Relaxed structures from a DFT study of atomic N adsorbed on Ru(0001) precovered with 5.9 NH per nm²

They can include metastable forms and reference structures, such as a clean host or a free molecule. Learned potentials proposed many of the starting structures, and made any amorphous part.

A slab (H6N7Ru64), relaxed in rev-vdW-DF2 with the first 32 atoms held:
77
Lattice="10.8425 0 0 -5.4212 9.3898 0 0 0 22.5" pbc="T T F"
Ru 0 1.565 6
Ru 2.711 1.565 6
Ru 5.421 1.565 6
Ru 8.132 1.565 6
Ru -1.355 3.912 6
Ru 1.355 3.912 6
Ru 4.066 3.912 6
Ru 6.777 3.912 6
Ru -2.711 6.26 6
Ru 0 6.26 6
Ru 2.711 6.26 6
Ru 5.421 6.26 6
Ru -4.066 8.607 6
Ru -1.355 8.607 6
Ru 1.355 8.607 6
Ru 4.066 8.607 6
Ru 1.355 0.783 8.138
Ru 4.066 0.783 8.138
Ru 6.777 0.783 8.138
Ru 9.487 0.783 8.138
Ru 0 3.13 8.138
Ru 2.711 3.13 8.138
Ru 5.421 3.13 8.138
Ru 8.132 3.13 8.138
Ru -1.355 5.477 8.138
Ru 1.355 5.477 8.138
Ru 4.066 5.477 8.138
Ru 6.777 5.477 8.138
Ru -2.711 7.825 8.138
Ru 0 7.825 8.138
Ru 2.711 7.825 8.138
Ru 5.421 7.825 8.138
Ru 2.715 1.562 10.248
Ru 0.024 6.27 10.24
Ru -0.016 1.543 10.273
Ru 8.145 1.542 10.252
Ru 5.419 1.553 10.263
Ru -1.367 3.92 10.279
Ru 1.372 3.923 10.255
Ru 4.043 3.91 10.275
Ru 6.797 3.913 10.288
Ru -2.715 6.246 10.277
Ru 2.704 6.239 10.299
Ru 5.404 6.267 10.252
Ru -4.091 8.603 10.275
Ru -1.332 8.607 10.281
Ru 1.342 8.62 10.277
Ru 4.093 8.617 10.259
Ru 0.024 3.109 12.35
Ru 5.372 3.107 12.299
Ru -2.722 7.856 12.307
Ru 1.331 0.743 12.362
Ru 4.144 0.721 12.395
Ru 6.685 0.777 12.39
Ru 4.053 5.426 12.379
Ru -1.431 5.463 12.442
Ru 2.673 7.808 12.385
Ru 0.003 7.905 12.4
Ru 9.52 0.818 12.476
Ru 2.732 3.155 12.497
Ru 8.142 3.2 12.455
Ru 6.826 5.429 12.461
Ru 1.39 5.462 12.481
Ru 5.464 7.823 12.471
N 3.99 8.559 13.525
N 2.752 1.45 13.616
N 8.039 1.584 13.627
N -0.032 6.345 13.619
N 1.305 3.867 13.707
N 5.404 6.173 13.651
N -2.703 4.699 13.8
H 2.751 1.423 14.641
H -0.032 6.344 14.644
H 8.037 1.525 14.651
H 1.297 3.847 14.733
H 5.365 6.204 14.675
H -2.714 4.699 14.826

A slab (H6N7Ru64), relaxed in rev-vdW-DF2 with the first 32 atoms held:
77
Lattice="10.8425 0 0 -5.4212 9.3898 0 0 0 22.5" pbc="T T F"
Ru 0 1.565 6
Ru 2.711 1.565 6
Ru 5.421 1.565 6
Ru 8.132 1.565 6
Ru -1.355 3.912 6
Ru 1.355 3.912 6
Ru 4.066 3.912 6
Ru 6.777 3.912 6
Ru -2.711 6.26 6
Ru 0 6.26 6
Ru 2.711 6.26 6
Ru 5.421 6.26 6
Ru -4.066 8.607 6
Ru -1.355 8.607 6
Ru 1.355 8.607 6
Ru 4.066 8.607 6
Ru 1.355 0.783 8.138
Ru 4.066 0.783 8.138
Ru 6.777 0.783 8.138
Ru 9.487 0.783 8.138
Ru 0 3.13 8.138
Ru 2.711 3.13 8.138
Ru 5.421 3.13 8.138
Ru 8.132 3.13 8.138
Ru -1.355 5.477 8.138
Ru 1.355 5.477 8.138
Ru 4.066 5.477 8.138
Ru 6.777 5.477 8.138
Ru -2.711 7.825 8.138
Ru 0 7.825 8.138
Ru 2.711 7.825 8.138
Ru 5.421 7.825 8.138
Ru 5.435 1.575 10.228
Ru 4.072 3.901 10.246
Ru -2.708 6.247 10.233
Ru 5.421 6.272 10.247
Ru 4.078 8.618 10.22
Ru 8.141 1.547 10.266
Ru -0.014 1.578 10.273
Ru 2.728 1.573 10.267
Ru -1.339 3.911 10.253
Ru 1.34 3.897 10.25
Ru 6.76 3.909 10.295
Ru -0.032 6.246 10.271
Ru 2.724 6.266 10.268
Ru -4.065 8.593 10.286
Ru -1.372 8.605 10.265
Ru 1.363 8.613 10.272
Ru 6.738 0.829 12.345
Ru 4.105 5.429 12.343
Ru 1.445 0.811 12.373
Ru 9.469 0.807 12.384
Ru 0.072 3.077 12.407
Ru 8.126 3.075 12.363
Ru 2.637 3.168 12.39
Ru 1.351 5.543 12.359
Ru 6.742 5.509 12.369
Ru 0.07 7.775 12.358
Ru 2.623 7.783 12.443
Ru 5.402 7.775 12.383
Ru 4.033 0.72 12.481
Ru 5.424 3.139 12.506
Ru -1.372 5.466 12.478
Ru -2.734 7.869 12.473
N 4.081 8.611 13.448
N -1.331 3.79 13.628
N 5.459 1.51 13.694
N 3.975 3.963 13.672
N -2.785 6.262 13.677
N 2.654 0.024 13.777
N 1.287 6.995 13.761
H 5.461 1.507 14.72
H -1.342 3.737 14.653
H 3.941 3.971 14.697
H -2.825 6.24 14.703
H 2.64 0.021 14.803
H 1.308 7.008 14.785

A slab (H6N7Ru64), relaxed in rev-vdW-DF2 with the first 32 atoms held:
77
Lattice="10.8425 0 0 -5.4212 9.3898 0 0 0 22.5" pbc="T T F"
Ru 0 1.565 6
Ru 2.711 1.565 6
Ru 5.421 1.565 6
Ru 8.132 1.565 6
Ru -1.355 3.912 6
Ru 1.355 3.912 6
Ru 4.066 3.912 6
Ru 6.777 3.912 6
Ru -2.711 6.26 6
Ru 0 6.26 6
Ru 2.711 6.26 6
Ru 5.421 6.26 6
Ru -4.066 8.607 6
Ru -1.355 8.607 6
Ru 1.355 8.607 6
Ru 4.066 8.607 6
Ru 1.355 0.783 8.138
Ru 4.066 0.783 8.138
Ru 6.777 0.783 8.138
Ru 9.487 0.783 8.138
Ru 0 3.13 8.138
Ru 2.711 3.13 8.138
Ru 5.421 3.13 8.138
Ru 8.132 3.13 8.138
Ru -1.355 5.477 8.138
Ru 1.355 5.477 8.138
Ru 4.066 5.477 8.138
Ru 6.777 5.477 8.138
Ru -2.711 7.825 8.138
Ru 0 7.825 8.138
Ru 2.711 7.825 8.138
Ru 5.421 7.825 8.138
Ru 8.142 1.542 10.243
Ru 5.419 1.56 10.245
Ru 4.06 3.914 10.247
Ru 0.025 6.273 10.24
Ru 5.41 6.273 10.247
Ru -0.028 1.556 10.272
Ru 2.72 1.564 10.279
Ru -1.357 3.907 10.281
Ru 1.361 3.918 10.251
Ru 6.79 3.913 10.287
Ru 2.699 6.247 10.306
Ru -2.716 6.262 10.28
Ru -4.085 8.59 10.27
Ru -1.34 8.6 10.25
Ru 1.334 8.606 10.308
Ru 4.086 8.612 10.264
Ru 1.328 0.768 12.3
Ru 5.334 3.08 12.303
Ru 4.083 0.833 12.387
Ru 6.738 0.815 12.366
Ru 0.029 3.076 12.37
Ru 2.774 3.109 12.391
Ru 4.071 5.431 12.365
Ru 2.67 7.804 12.399
Ru -2.737 7.878 12.371
Ru 9.492 0.84 12.468
Ru 8.139 3.189 12.477
Ru -1.413 5.441 12.451
Ru 6.832 5.445 12.474
Ru 1.394 5.45 12.474
Ru 5.478 7.796 12.467
Ru 0.001 7.866 12.48
N 4.011 8.569 13.501
N 8.041 1.585 13.668
N 1.4 3.784 13.659
N 5.398 6.163 13.666
N 0.009 6.257 13.653
N -1.437 8.703 13.665
N -2.699 4.699 13.801
H 8.049 1.526 14.692
H 1.423 3.755 14.683
H -0.017 6.238 14.679
H 5.356 6.194 14.691
H -1.446 8.733 14.69
H -2.702 4.699 14.827

A slab (H6N7Ru64), relaxed in rev-vdW-DF2 with the first 32 atoms held:
77
Lattice="10.8425 0 0 -5.4212 9.3898 0 0 0 22.5" pbc="T T F"
Ru 0 1.565 6
Ru 2.711 1.565 6
Ru 5.421 1.565 6
Ru 8.132 1.565 6
Ru -1.355 3.912 6
Ru 1.355 3.912 6
Ru 4.066 3.912 6
Ru 6.777 3.912 6
Ru -2.711 6.26 6
Ru 0 6.26 6
Ru 2.711 6.26 6
Ru 5.421 6.26 6
Ru -4.066 8.607 6
Ru -1.355 8.607 6
Ru 1.355 8.607 6
Ru 4.066 8.607 6
Ru 1.355 0.783 8.138
Ru 4.066 0.783 8.138
Ru 6.777 0.783 8.138
Ru 9.487 0.783 8.138
Ru 0 3.13 8.138
Ru 2.711 3.13 8.138
Ru 5.421 3.13 8.138
Ru 8.132 3.13 8.138
Ru -1.355 5.477 8.138
Ru 1.355 5.477 8.138
Ru 4.066 5.477 8.138
Ru 6.777 5.477 8.138
Ru -2.711 7.825 8.138
Ru 0 7.825 8.138
Ru 2.711 7.825 8.138
Ru 5.421 7.825 8.138
Ru 8.146 1.572 10.247
Ru 1.356 3.891 10.228
Ru 2.695 6.245 10.248
Ru 5.433 6.262 10.242
Ru -4.06 8.594 10.242
Ru -1.366 8.606 10.242
Ru -0.014 1.586 10.26
Ru 2.724 1.569 10.288
Ru 5.425 1.562 10.281
Ru -1.351 3.905 10.279
Ru 4.052 3.905 10.274
Ru 6.79 3.905 10.26
Ru -2.728 6.283 10.317
Ru 0.007 6.258 10.291
Ru 1.343 8.602 10.272
Ru 4.087 8.613 10.286
Ru -1.405 5.458 12.332
Ru 4.085 5.493 12.333
Ru 2.658 7.759 12.332
Ru 1.322 0.79 12.36
Ru 6.753 0.764 12.375
Ru 9.539 0.768 12.38
Ru 4.096 0.855 12.415
Ru 0.011 3.136 12.367
Ru 2.772 3.089 12.41
Ru 5.339 3.097 12.403
Ru 8.179 3.147 12.453
Ru 1.371 5.523 12.464
Ru 6.785 5.483 12.491
Ru -2.699 7.817 12.489
Ru 0.079 7.786 12.464
Ru 5.407 7.825 12.455
N 8.152 1.451 13.475
N 6.741 3.85 13.648
N 1.382 3.87 13.631
N -1.273 8.655 13.647
N 5.328 6.241 13.689
N -4.098 8.694 13.674
N 1.435 7.052 13.781
H 1.389 3.839 14.656
H 6.734 3.798 14.673
H 5.344 6.22 14.714
H -4.102 8.7 14.701
H -1.266 8.689 14.673
H 1.439 7.061 14.807

A slab (H6N7Ru64), relaxed in rev-vdW-DF2 with the first 32 atoms held:
77
Lattice="10.8425 0 0 -5.4212 9.3898 0 0 0 22.5" pbc="T T F"
Ru 0 1.565 6
Ru 2.711 1.565 6
Ru 5.421 1.565 6
Ru 8.132 1.565 6
Ru -1.355 3.912 6
Ru 1.355 3.912 6
Ru 4.066 3.912 6
Ru 6.777 3.912 6
Ru -2.711 6.26 6
Ru 0 6.26 6
Ru 2.711 6.26 6
Ru 5.421 6.26 6
Ru -4.066 8.607 6
Ru -1.355 8.607 6
Ru 1.355 8.607 6
Ru 4.066 8.607 6
Ru 1.355 0.783 8.138
Ru 4.066 0.783 8.138
Ru 6.777 0.783 8.138
Ru 9.487 0.783 8.138
Ru 0 3.13 8.138
Ru 2.711 3.13 8.138
Ru 5.421 3.13 8.138
Ru 8.132 3.13 8.138
Ru -1.355 5.477 8.138
Ru 1.355 5.477 8.138
Ru 4.066 5.477 8.138
Ru 6.777 5.477 8.138
Ru -2.711 7.825 8.138
Ru 0 7.825 8.138
Ru 2.711 7.825 8.138
Ru 5.421 7.825 8.138
Ru 5.431 1.545 10.234
Ru -1.342 3.925 10.248
Ru -2.695 6.271 10.241
Ru 2.694 6.267 10.243
Ru 8.128 1.546 10.266
Ru 0.003 1.565 10.262
Ru 2.728 1.552 10.267
Ru 1.333 3.921 10.279
Ru 4.086 3.903 10.283
Ru 6.768 3.918 10.283
Ru -0.01 6.233 10.278
Ru 5.407 6.251 10.285
Ru -4.049 8.606 10.282
Ru -1.374 8.618 10.278
Ru 1.38 8.618 10.287
Ru 4.043 8.609 10.256
Ru 2.669 3.11 12.3
Ru 0.004 7.81 12.303
Ru 1.472 0.749 12.389
Ru 4.017 0.745 12.401
Ru 6.813 0.783 12.384
Ru 8.169 3.109 12.351
Ru 1.339 5.458 12.375
Ru 5.447 7.829 12.387
Ru -2.716 7.907 12.403
Ru 9.454 0.778 12.452
Ru 0.028 3.181 12.476
Ru 5.448 3.18 12.463
Ru 4.098 5.39 12.464
Ru -1.322 5.475 12.477
Ru 6.693 5.465 12.452
Ru 2.664 7.827 12.465
N 4.138 8.553 13.543
N 0.12 1.54 13.613
N 5.413 1.512 13.621
N -2.738 6.349 13.625
N -1.395 3.884 13.698
N 2.658 6.183 13.658
N 5.418 4.682 13.806
H 0.105 1.473 14.636
H 5.42 1.487 14.645
H -2.754 6.356 14.65
H -1.394 3.864 14.724
H 2.685 6.216 14.682
H 5.406 4.692 14.832
